Relaxed surfaces of CdZnP4 (Cc)

Miller indices refer to the conventional cell with roughly a = 7.3 Å, b = 7.3 Å, c = 10.8 Å, beta = 114.2°. A slab's termination, or an adsorbate's site, needn't be the most stable one. Unless it was free, the lattice is the bulk crystal's, which may come from another functional.

A (001) slab (4 Cd, 16 P and 4 Zn atoms), relaxed in r2SCAN with the first 12 atoms held:
24
Lattice="5.19 0 0 0.1029 5.1889 0 0 0 31.999" pbc="T T F"
Cd 1.543 4.567 12.106
P 3.365 2.718 12.374
P 2.376 1.21 13.586
P 4.886 3.629 13.666
P 0.69 2.052 14.767
Zn 4.129 0.354 14.977
Cd 1.114 3.125 17.022
P 4.49 4.984 17.29
P 2.963 4.025 18.502
P 0.139 1.297 18.582
P 3.772 2.322 19.683
Zn 2.04 0.605 19.893
P 0.88 1.752 7.305
Cd 2.788 5.182 7.53
P 4.778 0.702 8.706
P 1.985 3.083 8.699
P 0.481 4.15 9.848
Zn 3.921 2.454 10.071
Cd 4.874 2.736 21.927
P 1.504 0.898 22.203
P 0.558 4.602 23.382
P 3.076 1.733 23.519
Zn 2.58 3.842 24.341
P 4.114 0.302 24.779

A (010) slab (6 Cd, 24 P and 6 Zn atoms), relaxed in r2SCAN:
36
Lattice="7.4121 0 0 -2.632 9.8322 0 0 0 24.4493" pbc="T T F"
P -2.086 8.62 7.447
P 0.796 5.789 7.585
P -0.317 9.817 7.622
P 3.602 9.621 7.857
Zn -1.381 6.391 7.951
Cd 1.557 8.107 8.255
P 1.896 1.168 9.375
Zn 6.897 1.444 9.43
Cd 2.93 3.423 9.382
P 4.925 4.938 9.527
P 0.97 5.031 9.633
P -0.739 3.731 10.043
P 1.64 8.666 10.872
P 2.508 0.043 11.194
P 5.982 0.149 11.284
P 4.265 6.14 11.32
Zn 1.809 6.347 11.421
Cd -2.091 8.398 11.822
Cd -0.775 3.482 12.627
Zn 3.125 1.43 13.028
P 5.581 1.224 13.129
P 4.666 5.065 13.166
P 1.192 4.959 13.255
P 2.956 3.749 13.577
P -2.056 8.647 14.406
P 2.286 0.115 14.816
P 6.241 0.022 14.922
Zn 5.581 6.36 15.02
P 0.58 6.084 15.074
Cd 1.614 8.339 15.067
Cd 2.873 3.191 16.195
Zn -0.065 1.475 16.499
P 4.918 4.705 16.592
P 0.999 4.901 16.827
P 2.112 0.873 16.864
P -0.77 3.704 17.002

A (100) slab (8 Cd, 32 P and 8 Zn atoms), relaxed in r2SCAN with the first 24 atoms held:
48
Lattice="7.2666 0 0 0 10.9326 0 0 0 25.598" pbc="T T F"
P 6.851 0.774 10.523
P 0.415 6.24 10.523
Cd 2.181 0.53 10.634
Cd 5.085 5.996 10.634
P 4.615 3.507 10.672
P 2.651 8.973 10.672
P 6.437 2.689 11.509
P 0.829 8.155 11.509
P 2.834 2.713 11.742
Zn 0.996 4.25 11.721
P 4.433 8.18 11.742
Zn 6.271 9.716 11.721
P 3.218 2.394 13.856
P 4.049 7.86 13.856
Cd 5.815 2.15 13.967
P 0.982 5.127 14.005
Cd 1.452 7.616 13.967
P 6.284 10.594 14.005
P 2.804 4.309 14.842
P 4.462 9.776 14.842
Zn 2.638 0.404 15.054
P 6.467 4.334 15.075
Zn 4.629 5.87 15.054
P 0.799 9.8 15.075
P 4.12 4.551 7.076
P 3.146 10.017 7.076
P 0.983 1.925 7.348
P 6.284 7.392 7.348
Cd 1.658 4.306 7.746
Cd 5.609 9.773 7.746
P 2.801 0.947 8.067
P 4.465 6.413 8.067
P 6.501 1.126 8.392
Zn 4.583 2.602 8.394
P 0.766 6.593 8.392
Zn 2.684 8.068 8.394
P 6.866 4.058 17.205
P 0.401 9.525 17.205
P 2.641 1.272 17.313
P 4.626 6.738 17.313
Cd 2.243 3.834 17.364
Cd 5.023 9.301 17.364
Zn 6.22 1.824 17.755
Zn 1.047 7.291 17.755
P 0.846 0.448 18.28
P 6.421 5.915 18.28
P 4.363 0.604 18.42
P 2.903 6.07 18.42
